Relaxed structures from a DFT study of interstitial N in In3AlAs4 (P-43m)

They can include metastable forms and reference structures, such as a clean host or a free molecule. Learned potentials proposed many of the starting structures, and made any amorphous part.

A periodic cell (Al12As48In36N, charge -1), relaxed in r2SCAN+rVV10:
97
Lattice="5.9727 11.9455 5.9727 5.9727 5.9727 -11.9455 -5.9727 11.9455 -5.9727" pbc="T T T"
In 2.988 11.95 -14.926
In 0.087 15.017 -14.904
As 1.466 16.672 -13.407
As 4.532 13.316 -13.298
In 2.971 15.015 -12.03
In 3.013 8.966 -11.939
Al 5.931 11.924 -11.868
Al 0.021 11.97 -11.948
In -2.966 14.922 -11.942
Al -0.032 17.935 -11.941
In 2.962 20.907 -11.939
Al 5.928 23.86 -11.932
As 1.463 13.416 -10.555
As -1.445 16.518 -10.527
As 4.55 16.506 -10.533
As 1.4 19.366 -10.512
As 4.513 22.444 -10.504
As 7.318 25.25 -10.494
As 4.494 10.523 -10.438
In 3.003 5.987 -8.961
In 5.976 14.947 -8.972
In 0.039 14.998 -9.031
In 3.001 17.957 -8.982
In 5.989 20.912 -8.966
In 0.022 9.013 -8.933
In 5.958 8.968 -8.942
In -2.951 11.975 -8.943
In 2.9 11.959 -8.9
In 3.013 23.927 -8.945
As -1.402 13.499 -7.488
As 4.518 7.439 -7.385
As 7.412 10.535 -7.412
As 4.554 13.379 -7.422
As 1.452 16.527 -7.424
As 7.41 16.507 -7.403
As 4.559 19.366 -7.403
As 1.443 22.494 -7.394
As 7.412 22.456 -7.394
As 4.593 25.36 -7.414
As 1.301 10.612 -7.278
In 2.953 9.021 -5.99
Al -5.952 11.941 -5.978
Al 5.982 11.959 -5.983
In 8.975 14.948 -5.975
In -2.982 14.966 -6.019
In 3.052 14.997 -6.011
Al 0.012 17.929 -5.978
Al 6.008 17.959 -5.971
In 3.004 20.927 -5.971
Al -0.13 12.171 -5.849
N -1.351 11.67 -4.666
As 1.498 7.354 -4.577
As 4.55 10.541 -4.552
As -4.583 13.448 -4.594
As 7.417 13.381 -4.553
As 1.514 13.491 -4.567
As -1.417 16.499 -4.552
As 4.599 16.514 -4.566
As 1.438 19.363 -4.551
As 10.537 16.5 -4.544
As 7.418 19.384 -4.525
As 4.563 22.489 -4.547
As -1.856 9.965 -4.116
In -2.846 12.184 -3.129
In 0.016 3.008 -2.981
In 3.003 5.965 -2.96
In 5.977 8.993 -2.98
In 2.98 11.981 -3.015
In 5.985 14.932 -2.993
In 0.049 14.964 -2.988
In 3.003 17.906 -3.028
In 0.031 20.931 -2.974
In 0.076 8.781 -2.93
As 1.423 10.524 -1.476
As 4.59 19.294 -1.495
As 1.395 4.59 -1.405
As 4.554 7.422 -1.423
As -1.376 13.443 -1.392
As 4.547 13.382 -1.432
As 1.444 16.531 -1.42
As 7.429 16.473 -1.439
As -1.417 19.36 -1.433
As 1.486 22.462 -1.41
In 2.932 20.71 -0.064
In 2.982 8.99 -0.018
Al 0.014 11.945 -0.014
Al 5.977 11.963 0.008
In 2.997 14.954 -0.007
Al 6 17.9 -0.015
As 1.434 7.419 1.421
As 4.554 10.524 1.43
As 1.444 13.381 1.414
As 7.409 13.379 1.439
As 4.557 16.503 1.428
In 3.001 5.994 2.972
In 2.999 11.963 2.982
As 4.565 13.378 4.54

A periodic cell (Al12As48In36N, charge +1), relaxed in r2SCAN+rVV10:
97
Lattice="5.9727 11.9455 5.9727 5.9727 5.9727 -11.9455 -5.9727 11.9455 -5.9727" pbc="T T T"
As 1.453 16.478 -13.419
As 4.528 25.353 -13.35
Al -0.017 11.996 -11.973
In 3.022 14.911 -11.999
Al 0.027 17.907 -11.989
In 2.972 20.904 -11.985
Al 5.964 23.901 -11.949
As 4.567 10.465 -10.587
As 1.479 13.366 -10.557
As 4.534 16.489 -10.554
As 7.326 19.384 -10.563
As 4.506 22.482 -10.551
As -1.379 16.482 -10.546
As 1.431 19.343 -10.549
In 6.008 8.767 -9.185
In 3.02 11.905 -9.006
In -2.857 12.059 -9.033
In 5.937 14.9 -9.014
In 0.125 14.988 -8.997
In 3.001 17.935 -8.987
In 8.806 17.902 -9.038
In 0.009 20.897 -8.98
In 5.918 20.929 -8.978
In 2.965 23.895 -8.967
In 5.975 26.899 -8.998
As 7.382 10.403 -7.551
As 4.574 7.352 -7.488
As -1.276 13.411 -7.454
As 10.275 19.444 -7.513
As 7.334 22.529 -7.455
As 1.464 10.494 -7.434
As 4.537 13.346 -7.436
As 7.32 16.469 -7.431
As 1.465 16.559 -7.37
As 4.52 19.37 -7.405
As 1.412 22.467 -7.407
As 4.527 25.349 -7.436
Al 5.941 11.833 -6.071
In -2.815 15.01 -6.082
In 2.994 3.001 -5.979
In 3.023 8.915 -6.037
Al 0.072 11.932 -5.991
In 8.776 14.828 -6.007
In 2.998 14.923 -6.001
Al 5.929 17.919 -5.989
Al 11.235 17.894 -5.98
In 2.965 20.925 -5.967
In 8.816 20.987 -5.982
In -2.85 8.887 -5.897
N -4.902 11.905 -5.937
Al 0.048 18.005 -5.919
As -4.197 13.197 -4.753
As 1.487 7.348 -4.593
As 4.535 10.471 -4.58
As 7.295 13.26 -4.57
As 1.46 13.371 -4.552
As 4.523 16.491 -4.553
As 7.35 19.354 -4.559
As 4.566 22.474 -4.585
As -1.284 10.468 -4.528
As 10.232 16.359 -4.462
As -1.361 16.532 -4.535
As 1.411 19.486 -4.417
In 0.016 2.973 -2.976
In -2.98 5.987 -2.996
In 3.044 5.96 -3.008
In 0.129 8.905 -2.982
In -2.838 11.854 -2.953
In 3.005 11.921 -3.007
In 0.04 14.933 -2.996
In 5.924 14.892 -3.018
In -2.969 17.923 -2.999
In 2.974 17.932 -2.991
In 5.956 20.922 -2.991
In 8.81 17.929 -2.924
In 0.001 21.094 -2.79
As 1.466 4.533 -1.456
As -1.377 7.384 -1.462
As 4.573 7.403 -1.426
As 1.482 10.504 -1.407
As -1.394 13.392 -1.433
As 4.525 13.356 -1.423
As 7.331 16.428 -1.41
As 1.428 16.507 -1.426
As 4.582 19.308 -1.445
As 1.761 22.648 -1.255
Al 0.033 5.951 -0.027
In 3.039 8.953 0.027
Al 0 11.929 -0.03
Al 5.97 11.947 0.003
In 2.976 14.933 -0.007
Al 5.961 17.875 0.019
As 1.446 7.389 1.408
As 7.404 13.383 1.422
As 4.531 16.466 1.448
As 1.428 19.359 1.415
As 4.551 10.556 1.48

A periodic cell (Al12As48In36N, atomic moments summing to 0.5 μB), relaxed in r2SCAN+rVV10:
97
Lattice="5.9727 11.9455 5.9727 5.9727 5.9727 -11.9455 -5.9727 11.9455 -5.9727" pbc="T T T"
In 0.031 14.968 -14.919
As 1.54 16.582 -13.491
As 4.541 25.32 -13.369
As 4.511 13.263 -13.276
In 2.982 14.965 -11.987
Al 0.03 17.917 -12.009
In 2.983 8.954 -11.923
Al 5.945 11.89 -11.86
Al -0.002 11.954 -11.942
Al 5.97 17.91 -11.944
In 2.95 20.892 -11.949
Al 5.897 23.825 -11.936
As -1.399 16.496 -10.579
As 1.44 13.391 -10.54
As 7.398 13.377 -10.518
As 4.543 16.49 -10.524
As 1.407 19.334 -10.528
As 4.493 22.417 -10.502
As 7.28 25.197 -10.473
As 4.486 10.505 -10.437
In 2.981 5.977 -8.954
In -2.959 11.966 -8.952
In 5.97 14.933 -8.962
In 0.026 14.978 -9.012
In 2.994 17.937 -8.972
In 8.955 17.92 -8.955
In 5.972 20.897 -8.958
In 2.991 23.905 -8.951
In 8.949 23.85 -8.95
In -0.002 9.007 -8.912
In 5.948 8.959 -8.933
In 2.897 11.947 -8.891
As -1.425 13.475 -7.465
As 4.516 7.415 -7.387
As 7.4 10.526 -7.409
As 4.542 13.37 -7.413
As 1.439 16.513 -7.417
As 7.395 16.497 -7.395
As 4.545 19.35 -7.396
As 10.51 19.346 -7.392
As 7.388 22.445 -7.384
As 1.426 22.469 -7.402
As 4.559 25.338 -7.404
As 1.288 10.604 -7.264
In 2.945 9.006 -5.983
Al 5.973 11.951 -5.978
In 8.955 14.933 -5.971
In -2.995 14.98 -6.024
In 3.028 14.977 -6.003
Al 0.002 17.92 -5.977
Al 5.988 17.942 -5.962
Al 11.932 17.911 -5.967
In 2.987 20.912 -5.973
In 2.98 26.863 -5.969
Al -0.154 12.155 -5.825
N -1.382 11.545 -4.656
As 1.47 7.352 -4.563
As 4.544 10.522 -4.555
As -4.587 13.445 -4.602
As 1.487 13.466 -4.551
As 4.578 16.496 -4.555
As 7.4 13.373 -4.543
As -1.428 16.495 -4.548
As 10.512 16.488 -4.538
As 1.426 19.352 -4.548
As 7.388 19.372 -4.507
As 4.545 22.468 -4.543
As -1.702 9.813 -4.274
In -2.859 12.184 -3.135
In 0.002 2.985 -2.97
In 3.034 5.947 -3.005
In 5.972 8.965 -2.996
In 2.987 11.968 -3.019
In 5.972 14.925 -2.982
In 0.045 14.976 -2.985
In 2.991 17.9 -3.024
In -0.001 20.909 -2.984
In 0.136 8.728 -2.788
As 4.55 19.303 -1.46
As 1.405 4.587 -1.437
As 4.549 7.403 -1.434
As 1.442 10.534 -1.438
As -1.378 13.431 -1.407
As 4.537 13.368 -1.426
As 1.438 16.522 -1.413
As 7.4 16.481 -1.425
As 1.433 22.48 -1.431
In 2.767 20.665 -0.118
In 2.989 8.96 -0.004
Al 5.968 11.941 0.004
In 2.976 14.928 -0.006
Al 5.963 17.892 0.007
As 4.54 10.515 1.433
As 1.426 13.367 1.426
As 7.392 13.366 1.441
As 4.54 16.47 1.433
In 2.99 5.983 2.98

A periodic cell (Al6As24In18N, charge -1), relaxed in r2SCAN+rVV10:
49
Lattice="-5.9727 -5.9727 5.9727 -5.9727 5.9727 5.9727 -5.9727 0 -11.9455" pbc="T T T"
As -7.416 1.421 -7.466
In -8.906 -2.955 -6
Al -5.98 0.013 -6.045
In -8.975 2.944 -6.009
N -11.86 -4.84 -4.841
As -7.357 -1.394 -4.576
As -10.517 1.391 -4.572
As -4.571 1.436 -4.643
As -10.307 -4.221 -4.221
In -3.076 -0.067 -3.151
In -5.996 -2.964 -2.973
In -8.952 -0.018 -3.019
In -11.979 2.944 -3.045
In -11.948 -2.835 -2.843
As -7.384 1.412 -1.476
As -10.543 4.509 -1.486
As -4.535 -1.447 -1.448
As -13.378 1.4 -1.449
As -10.478 -1.306 -1.319
Al -0.239 -0.084 -0.098
In -9.002 2.92 -0.063
In -8.927 -2.992 -0.033
Al -5.953 0 -0.031
Al -11.962 0.049 0.066
As -13.376 -1.472 1.41
As -7.367 -1.444 1.39
As -4.52 1.415 1.396
As -7.431 4.452 1.366
As -10.529 1.446 1.48
In -8.959 -0.06 2.949
In -2.928 -0.051 2.878
In -11.912 -2.996 2.964
In -5.968 -3.014 2.968
In -14.877 -0.031 3.007
In -5.951 2.966 2.962
As -7.499 -4.634 4.323
As -4.52 -1.446 4.495
As -7.393 1.373 4.483
As -10.466 -1.491 4.55
As -13.329 1.395 4.564
As -4.572 4.533 4.551
In -8.841 -3.1 5.941
Al -5.963 -0.038 5.936
In -9.05 2.819 5.914
Al -11.945 -0.084 5.959
As -7.519 4.347 7.307
As -7.385 -1.453 7.381
As -10.565 1.334 7.405
In -8.965 -0.051 8.946

A periodic cell (Al12As48In36N, charge +1), relaxed in r2SCAN+rVV10:
97
Lattice="5.9727 11.9455 5.9727 5.9727 5.9727 -11.9455 -5.9727 11.9455 -5.9727" pbc="T T T"
As 1.419 19.34 -16.483
In 2.969 11.959 -14.893
In -0.005 14.994 -14.865
As 1.484 16.553 -13.381
As 4.524 25.308 -13.316
In 2.976 14.926 -11.959
Al 0.008 17.935 -11.969
Al 5.981 17.908 -11.886
In 3.008 20.922 -11.927
Al 5.958 29.838 -11.915
Al 5.969 24.01 -11.785
As 4.531 10.468 -10.568
As -1.459 16.516 -10.576
As 7.344 13.329 -10.468
As 1.407 13.384 -10.531
As 4.5 16.494 -10.504
As 7.38 19.336 -10.46
As 1.419 19.369 -10.53
As 4.534 22.485 -10.463
As 7.443 25.436 -10.431
In 5.954 8.955 -8.963
In 2.991 11.908 -9.037
In -0.073 14.938 -9.018
In 2.953 17.935 -8.962
In 8.902 11.954 -8.887
In 5.925 14.926 -8.948
In 8.928 17.89 -8.907
In 5.94 20.893 -8.911
In 2.957 23.901 -8.915
As 1.452 10.446 -7.518
As -1.459 13.36 -7.462
As 1.323 16.53 -7.458
As 4.528 7.393 -7.418
As 7.357 10.497 -7.36
As 4.507 13.317 -7.417
As 7.349 16.455 -7.372
As 4.508 19.314 -7.373
As 10.504 19.317 -7.375
As 1.4 22.461 -7.376
As 7.383 22.457 -7.382
As 4.54 25.33 -7.384
Al 0.187 12.042 -6.177
In 2.796 14.836 -6.17
In 2.948 8.922 -6.001
In -2.986 14.881 -5.98
Al -0.029 17.937 -5.952
In 8.9 20.84 -5.972
In 2.953 20.882 -5.962
Al 5.949 23.88 -5.959
In -2.907 9.026 -5.934
Al 5.936 11.939 -5.93
In 8.929 14.923 -5.938
Al 5.858 17.81 -5.95
N 1.265 13.359 -5.469
As 1.403 7.389 -4.55
As -1.269 10.644 -4.61
As 4.349 16.345 -4.553
As 7.317 19.264 -4.571
As 4.481 10.493 -4.545
As 7.365 13.36 -4.52
As -1.506 16.534 -4.548
As 10.486 16.486 -4.518
As 1.393 19.343 -4.516
As 4.508 22.448 -4.548
As 1.485 13.513 -3.721
In 2.982 5.971 -3.001
In -0.021 8.963 -3.011
In 5.965 8.967 -2.984
In -2.917 11.966 -3.043
In 5.907 14.905 -2.991
In 2.966 17.931 -2.965
In 8.915 17.912 -2.981
In 5.935 20.854 -3.027
In 2.949 23.863 -2.991
In -0.017 2.977 -2.943
In -0.015 20.887 -2.923
In 3.103 11.697 -2.699
In -0.106 15.356 -2.724
As 1.454 4.534 -1.428
As -1.416 7.406 -1.42
As 4.537 7.398 -1.435
As -1.359 13.383 -1.439
As 7.348 16.469 -1.447
As 4.538 19.342 -1.41
As 1.428 22.453 -1.392
As 1.378 10.379 -1.282
As 4.568 13.371 -1.325
As 1.488 16.663 -1.198
Al -0.001 5.937 -0.015
In 8.917 14.92 -0.012
Al 5.951 17.891 0.009
In 2.999 8.857 0.099
Al 5.972 11.908 0.082
In 2.983 14.914 0.091
As 4.516 10.486 1.486
As 7.379 13.38 1.454
As 4.534 16.496 1.48

A periodic cell (Al6As24In18N, charge +1), relaxed in r2SCAN+rVV10:
49
Lattice="-5.9727 -5.9727 5.9727 -5.9727 5.9727 5.9727 -5.9727 0 -11.9455" pbc="T T T"
Al -6.246 0.173 -11.616
As -7.493 1.434 -7.396
As -10.669 4.717 -7.14
In -8.742 -2.57 -6.069
Al -5.872 0.146 -6.025
In -9.029 3.035 -5.965
N -11.514 -4.536 -4.509
As -9.721 -4.438 -4.498
As -7.211 -1.224 -4.506
As -10.545 1.453 -4.494
In -12.196 -2.979 -3.085
In -8.945 0.036 -2.976
In -2.991 -0.024 -2.956
In -5.853 2.889 -2.966
In -11.989 3.007 -2.952
As -10.53 -1.509 -1.563
As -10.505 4.571 -1.452
As -4.583 -1.399 -1.392
As -7.391 1.449 -1.411
As -13.408 1.432 -1.346
In -8.918 -2.947 -0.061
Al -11.878 -0.043 -0.036
In -8.931 3.022 0.006
Al -5.987 0.049 0.067
As -10.381 -4.527 1.401
As -13.195 -1.592 1.365
As -7.414 -1.418 1.444
As -10.479 1.424 1.39
As -1.598 -1.48 1.549
As -4.613 1.525 1.529
As -7.394 4.563 1.463
In -11.884 2.997 2.95
In -14.647 -0.294 3.046
In -8.961 0.011 2.997
In -3.137 0.001 3.049
In -6.074 -3.006 3.057
In -6.003 3.097 3.141
As -10.554 -1.389 4.547
As -13.325 1.46 4.513
As -7.518 -4.523 4.621
As -4.705 -1.389 4.624
As -7.469 1.471 4.583
In -9.05 -2.929 6.016
Al -11.963 0.015 6.001
In -9.059 2.976 6.012
Al -6.082 0.073 6.065
As -7.58 -1.297 7.461
As -10.604 1.455 7.47
In -9.124 0.06 9.115

A periodic cell (Al6As24In18N, charge +2, net moment 1 μB), relaxed in HSE06:
49
Lattice="-5.9727 -5.9727 5.9727 -5.9727 5.9727 5.9727 -5.9727 0 -11.9455" pbc="T T T"
As -7.383 1.364 -7.525
In -8.771 -2.903 -6.123
Al -5.963 0.009 -6.026
In -8.755 2.9 -5.929
As -10.181 -4.731 -4.756
As -7.368 -1.396 -4.556
As -10.478 1.447 -4.606
As -4.592 1.467 -4.61
In -11.904 -3.17 -3.189
In -11.838 3.07 -3.089
In -8.959 0.001 -3.008
In -3.168 -0.023 -3.041
In -14.747 0.085 -3.046
In -5.935 2.953 -2.944
As -10.519 -1.537 -1.581
As -13.21 1.472 -1.502
As -4.638 -1.407 -1.385
As -7.428 1.431 -1.433
As -10.47 4.562 -1.45
As -16.228 -1.243 -1.234
Al -11.854 -0.043 -0.081
In -8.971 -2.957 -0.021
N -16.88 -0.006 0.023
Al -0.772 -0.009 0.001
In -8.958 2.969 0.018
Al -6.045 0.048 0.074
As -13.247 -1.449 1.404
As -10.515 1.413 1.415
As -1.715 -1.549 1.547
As -7.433 -1.444 1.467
As -7.472 4.568 1.482
As -4.69 1.562 1.575
In -6.024 -3.014 3.024
In -8.958 0.024 2.995
In -3.182 0.029 3.038
In -11.946 2.983 2.966
In -14.734 -0.111 3.054
In -6.081 3.172 3.196
As -7.715 -4.425 4.464
As -10.58 -1.353 4.54
As -4.614 -1.482 4.599
As -13.356 1.473 4.571
As -7.457 1.46 4.615
In -9.153 -2.907 6.036
Al -12.01 -0.005 6.016
Al -6 0.01 5.988
In -9.161 2.903 5.979
As -7.39 -1.497 7.369
As -10.589 1.346 7.503

A periodic cell (Al6As24In18N, charge +1), relaxed in HSE06:
49
Lattice="-5.9727 -5.9727 5.9727 -5.9727 5.9727 5.9727 -5.9727 0 -11.9455" pbc="T T T"
As -7.368 1.363 -7.526
In -8.808 -2.917 -6.107
Al -5.956 -0.001 -6.033
In -8.788 2.906 -5.965
As -10.164 -4.721 -4.758
As -7.37 -1.395 -4.566
As -10.466 1.438 -4.6
As -4.584 1.459 -4.605
In -11.884 -3.184 -3.21
In -11.839 3.059 -3.084
In -8.958 -0.004 -3.004
In -3.158 -0.022 -3.036
In -14.789 0.062 -3.028
In -5.937 2.969 -2.962
As -10.528 -1.536 -1.577
As -13.225 1.482 -1.518
As -10.458 4.556 -1.451
As -4.643 -1.406 -1.39
As -7.418 1.434 -1.433
As -16.198 -1.25 -1.238
Al -11.893 -0.046 -0.083
In -8.975 -2.955 -0.021
N -16.866 -0.025 0.04
Al -0.73 -0.017 0.009
In -8.961 2.964 0.018
Al -6.039 0.056 0.079
As -13.267 -1.46 1.412
As -10.524 1.404 1.411
As -1.714 -1.558 1.534
As -7.435 -1.437 1.47
As -7.466 4.557 1.488
As -4.684 1.57 1.58
In -6.025 -3.014 3.032
In -14.775 -0.072 3.029
In -8.96 0.031 3.004
In -3.163 0.026 3.031
In -11.958 2.982 2.961
In -6.042 3.198 3.221
As -7.71 -4.432 4.478
As -10.579 -1.355 4.549
As -4.61 -1.463 4.587
As -13.362 1.468 4.572
As -7.448 1.471 4.612
In -9.142 -2.901 6.041
Al -12.019 -0.001 6.018
Al -5.999 0.007 5.993
In -9.166 2.902 5.976
As -7.388 -1.488 7.378
As -10.595 1.354 7.491

A periodic cell (Al6As24In18N, charge -1), relaxed in HSE06:
49
Lattice="-5.9727 -5.9727 5.9727 -5.9727 5.9727 5.9727 -5.9727 0 -11.9455" pbc="T T T"
As -7.398 1.369 -7.472
In -8.966 -2.933 -6.03
Al -6.007 -0.045 -5.968
In -9.026 2.796 -6.043
As -10.576 -4.42 -4.591
As -4.496 1.352 -4.572
As -7.48 -1.397 -4.496
As -10.608 1.354 -4.537
In -11.984 -2.923 -2.961
In -5.942 -2.924 -3.007
In -2.933 -0.025 -3.01
In -14.899 0.063 -2.977
In -5.904 2.812 -2.952
In -11.849 3.122 -3.035
In -9.067 -0.02 -2.901
As -13.345 1.597 -1.536
As -10.452 4.729 -1.508
As -7.364 -4.431 -1.399
As -16.435 -1.408 -1.419
As -4.525 -1.386 -1.428
As -7.427 1.371 -1.38
As -10.682 -1.364 -1.293
In -8.922 3.122 -0.112
In -9.022 -2.947 -0.005
Al -5.998 -0.02 0.03
Al -12.097 0.245 0.125
N -13.321 -0.26 1.301
As -7.434 -1.439 1.442
As -4.549 1.444 1.404
As -10.441 1.601 1.374
As -7.334 4.561 1.398
As -13.808 -1.973 1.844
In -14.796 0.286 2.824
In -2.976 -0.017 2.904
In -8.991 0.067 2.917
In -5.973 -2.973 2.969
In -5.927 3.019 2.986
As -7.405 -4.517 4.516
As -10.536 -1.403 4.466
As -4.56 -1.383 4.493
As -7.405 1.446 4.495
Al -5.96 -5.931 5.942
In -9.002 -2.964 5.92
Al -11.925 0.039 5.944
In -8.949 2.992 5.931
Al -6.035 -0.021 5.952
As -7.38 4.56 7.322
As -7.462 -1.43 7.384
As -10.496 1.457 7.388

A periodic cell (Al6As24In18N, net moment 1 μB), relaxed in HSE06:
49
Lattice="-5.9727 -5.9727 5.9727 -5.9727 5.9727 5.9727 -5.9727 0 -11.9455" pbc="T T T"
As -7.397 1.404 -7.462
In -9.172 2.764 -6.117
In -8.976 -2.902 -6.033
Al -5.955 -0.012 -6.017
As -10.561 -4.411 -4.59
As -4.503 1.388 -4.572
As -7.428 -1.384 -4.545
As -10.632 1.331 -4.525
In -11.971 -2.903 -2.958
In -5.937 -2.895 -2.996
In -2.94 -0.004 -3.002
In -14.899 0.063 -2.992
In -11.894 3.091 -3.041
In -9.033 -0.029 -2.936
In -5.838 2.777 -2.815
As -10.397 4.675 -1.573
As -13.369 1.584 -1.508
As -7.368 -4.422 -1.417
As -4.521 -1.37 -1.421
As -7.439 1.348 -1.356
As -10.667 -1.335 -1.303
In -8.923 3.093 -0.079
In -9.018 -2.924 -0.012
Al -5.988 -0.027 0.053
Al -12.104 0.248 0.134
N -13.319 -0.37 1.306
As -7.428 -1.445 1.449
As -4.555 1.456 1.415
As -10.465 1.591 1.395
As -7.36 4.577 1.4
As -13.658 -2.099 1.687
In -14.795 0.283 2.82
In -2.981 0.001 2.915
In -8.978 0.063 2.916
In -5.971 -2.976 2.978
In -5.959 3.023 2.974
As -7.406 -4.508 4.526
As -10.513 -1.375 4.502
As -4.568 -1.37 4.49
As -7.419 1.459 4.499
In -8.993 -2.967 5.941
Al -6.054 -0.023 5.938
In -8.959 3.001 5.938
Al -5.975 -5.921 5.958
Al -11.94 0.052 5.953
As -7.393 4.568 7.337
As -7.457 -1.429 7.388
As -10.502 1.461 7.389
As -10.501 -1.377 10.5

A periodic cell (Al6As24In18N, charge -3), relaxed in HSE06:
49
Lattice="-5.9727 -5.9727 5.9727 -5.9727 5.9727 5.9727 -5.9727 0 -11.9455" pbc="T T T"
As -7.399 1.418 -7.495
As -10.432 -1.537 -7.3
Al -5.955 0.021 -6.042
In -8.974 2.871 -6.009
In -8.742 -3.238 -5.762
As -10.717 -4.566 -4.582
As -7.405 -1.262 -4.578
As -4.507 1.419 -4.592
As -10.536 1.393 -4.545
In -11.902 -2.917 -2.958
In -3.068 -0.09 -3.014
In -5.96 2.883 -2.994
In -11.901 3.061 -3.044
In -9.009 -0.048 -2.935
As -13.371 1.449 -1.65
As -10.433 4.655 -1.552
As -4.68 -1.535 -1.539
As -16.475 -1.434 -1.431
As -7.397 1.395 -1.412
As -10.647 -1.304 -1.311
In -8.951 3.045 -0.087
In -9.001 -2.917 -0.048
Al -5.947 -0.045 -0.017
Al -0.101 -0.008 -0.047
Al -12.367 0.414 0.411
As -13.389 -1.648 1.416
As -7.364 -1.469 1.438
As -10.309 1.444 1.426
As -4.532 1.398 1.432
N -13.442 1.471 1.473
As -7.39 4.496 1.453
In -14.723 0.209 2.736
In -12.184 2.747 2.737
In -5.928 -2.979 3.025
In -3.019 -0.083 3.005
In -8.886 -0.022 2.989
In -5.957 2.954 3.004
As -7.463 -4.577 4.446
As -10.533 -1.438 4.515
As -7.391 1.418 4.575
As -13.378 1.41 4.701
In -8.976 -3.026 5.927
Al -5.949 -0.049 5.949
In -9.043 2.986 5.902
Al -11.958 -0.017 6.028
As -7.412 -1.478 7.348
As -7.467 4.509 7.337
As -10.523 1.417 7.402
In -8.952 -0.029 8.882

A periodic cell (Al6As24In18N, charge +3), relaxed in HSE06:
49
Lattice="-5.9727 -5.9727 5.9727 -5.9727 5.9727 5.9727 -5.9727 0 -11.9455" pbc="T T T"
As -7.39 1.357 -7.534
In -8.733 -2.882 -6.138
Al -5.966 0.021 -6.021
In -8.724 2.88 -5.91
As -10.182 -4.756 -4.781
As -10.495 1.459 -4.613
As -4.599 1.488 -4.621
As -7.361 -1.391 -4.549
In -11.907 -3.177 -3.193
In -14.705 0.092 -3.06
In -11.846 3.089 -3.1
In -8.958 0.006 -3.016
In -3.183 -0.013 -3.045
In -5.934 2.939 -2.92
As -10.512 -1.542 -1.597
As -13.197 1.46 -1.485
As -4.632 -1.406 -1.382
As -7.438 1.427 -1.429
As -10.483 4.567 -1.447
As -16.246 -1.233 -1.223
Al -11.812 -0.042 -0.086
In -8.96 -2.949 -0.027
N -16.894 -0.007 0.013
Al -0.803 -0.006 0.007
In -8.951 2.975 0.02
Al -6.045 0.042 0.075
As -13.243 -1.432 1.385
As -10.507 1.422 1.416
As -7.428 -1.449 1.47
As -7.479 4.58 1.482
As -1.732 -1.544 1.562
As -4.701 1.562 1.577
In -6.032 -3.026 3.026
In -8.953 0.024 2.983
In -3.207 0.032 3.047
In -11.934 2.986 2.97
In -14.697 -0.141 3.085
In -6.109 3.163 3.185
As -7.727 -4.424 4.462
As -10.585 -1.342 4.53
As -4.626 -1.505 4.614
As -13.347 1.481 4.571
As -7.468 1.452 4.619
In -9.167 -2.908 6.029
Al -12.002 -0.005 6.022
Al -6.004 0.011 5.981
In -9.162 2.902 5.983
As -7.386 -1.511 7.359
As -10.582 1.332 7.525

A periodic cell (Al6As24In18N, charge -2, net moment 1 μB), relaxed in HSE06:
49
Lattice="-5.9727 -5.9727 5.9727 -5.9727 5.9727 5.9727 -5.9727 0 -11.9455" pbc="T T T"
As -7.385 1.409 -7.502
As -10.435 -1.527 -7.325
Al -5.949 0.028 -6.032
In -8.976 2.862 -6.028
In -8.725 -3.16 -5.821
As -10.607 -4.566 -4.584
As -7.41 -1.254 -4.559
As -10.542 1.393 -4.556
As -4.512 1.419 -4.57
In -11.902 3.059 -3.053
In -11.872 -2.934 -2.966
In -3.048 -0.079 -3.003
In -5.976 2.879 -2.977
In -9.038 -0.038 -2.927
As -13.375 1.44 -1.652
As -4.66 -1.519 -1.517
As -10.452 4.647 -1.543
As -7.433 1.397 -1.398
As -10.656 -1.312 -1.312
In -8.986 3.051 -0.072
In -9.02 -2.911 -0.032
Al -5.977 -0.042 -0.01
Al -12.367 0.362 0.36
As -13.394 -1.658 1.407
As -7.393 -1.456 1.449
As -10.393 1.44 1.429
As -4.537 1.389 1.42
As -7.401 4.501 1.443
N -13.407 1.466 1.46
In -14.703 0.152 2.787
In -12.17 2.83 2.807
In -5.938 -2.982 3.018
In -3.011 -0.077 2.988
In -8.936 -0.029 3.007
In -5.965 2.946 2.983
As -7.44 -4.58 4.472
As -10.547 -1.454 4.532
As -4.524 4.518 4.521
As -7.398 1.409 4.554
As -13.388 1.427 4.693
In -8.97 -3.031 5.936
Al -5.953 -0.054 5.941
In -9.019 2.983 5.905
Al -6.013 5.96 5.918
Al -11.955 -0.014 6.02
As -7.443 4.53 7.328
As -7.395 -1.49 7.353
As -10.519 1.424 7.395
In -8.958 -0.043 8.873

A periodic cell (Al6As24In18N, charge +2, net moment 1 μB), relaxed in DD-RSH-CAM:
49
Lattice="-5.9727 -5.9727 5.9727 -5.9727 5.9727 5.9727 -5.9727 0 -11.9455" pbc="T T T"
As -7.379 1.361 -7.527
In -8.77 -2.904 -6.124
Al -5.965 0.009 -6.026
In -8.754 2.9 -5.932
As -10.182 -4.735 -4.76
As -7.366 -1.392 -4.556
As -10.479 1.445 -4.612
As -4.595 1.465 -4.614
In -11.901 -3.177 -3.196
In -11.833 3.071 -3.09
In -8.962 0.002 -3.008
In -3.169 -0.026 -3.042
In -14.745 0.083 -3.044
In -5.936 2.954 -2.944
As -10.525 -1.538 -1.584
As -13.202 1.471 -1.501
As -4.642 -1.402 -1.38
As -7.426 1.428 -1.43
As -10.472 4.566 -1.445
As -16.23 -1.24 -1.23
Al -11.853 -0.046 -0.084
In -8.972 -2.955 -0.022
N -16.885 -0.007 0.023
Al -0.774 -0.01 0.001
In -8.959 2.968 0.019
Al -6.044 0.052 0.077
As -13.243 -1.446 1.401
As -10.519 1.408 1.411
As -1.713 -1.55 1.546
As -7.429 -1.441 1.465
As -7.467 4.568 1.479
As -4.698 1.565 1.577
In -6.021 -3.015 3.024
In -8.956 0.025 2.995
In -3.186 0.03 3.039
In -11.945 2.983 2.966
In -14.735 -0.11 3.053
In -6.08 3.18 3.204
As -7.713 -4.425 4.465
As -10.582 -1.348 4.541
As -4.618 -1.48 4.605
As -13.354 1.473 4.574
As -7.453 1.458 4.618
In -9.155 -2.905 6.038
Al -12.011 -0.005 6.015
Al -6.001 0.009 5.989
In -9.164 2.9 5.978
As -7.386 -1.498 7.367
As -10.592 1.338 7.503
